Relaxed surfaces of AgCl2 (I41/amd)

Miller indices refer to the conventional cell with roughly a = 5.0 Å, c = 11.2 Å. A slab's termination, or an adsorbate's site, needn't be the most stable one. Unless it was free, the lattice is the bulk crystal's, which may come from another functional.

A (114) slab (10 Ag and 20 Cl atoms), relaxed in r2SCAN+rVV10 with the first 12 atoms held:
30
Lattice="7.3512 0 0 3.6756 8.95 0 0 0 25.8183" pbc="T T F"
Cl 5.513 4.382 11.28
Ag 5.513 8.896 11.337
Cl 1.838 4.461 11.393
Cl 7.351 7.348 12.329
Ag 3.676 2.912 12.385
Cl 3.676 7.426 12.441
Cl 1.838 1.363 13.377
Ag 9.189 5.877 13.433
Cl 5.513 1.442 13.49
Cl 3.676 4.329 14.425
Cl 7.351 4.407 14.538
Ag 3.676 8.843 14.482
Cl 5.45 1.395 7.464
Cl 6.819 4.597 8.173
Cl 8.919 7.038 8.739
Ag 10.459 8.833 8.882
Ag 5.445 2.963 9.285
Cl 5.082 7.449 9.33
Cl 7.922 1.72 9.964
Ag 7.255 5.932 10.198
Cl 3.916 1.431 10.372
Cl 8.948 7.358 15.446
Ag 5.609 2.857 15.62
Cl 4.943 7.069 15.855
Cl 7.783 1.341 16.488
Ag 7.42 5.827 16.533
Ag 6.082 8.906 16.936
Cl 3.945 1.751 17.079
Cl 6.045 4.192 17.645
Cl 7.415 7.395 18.354
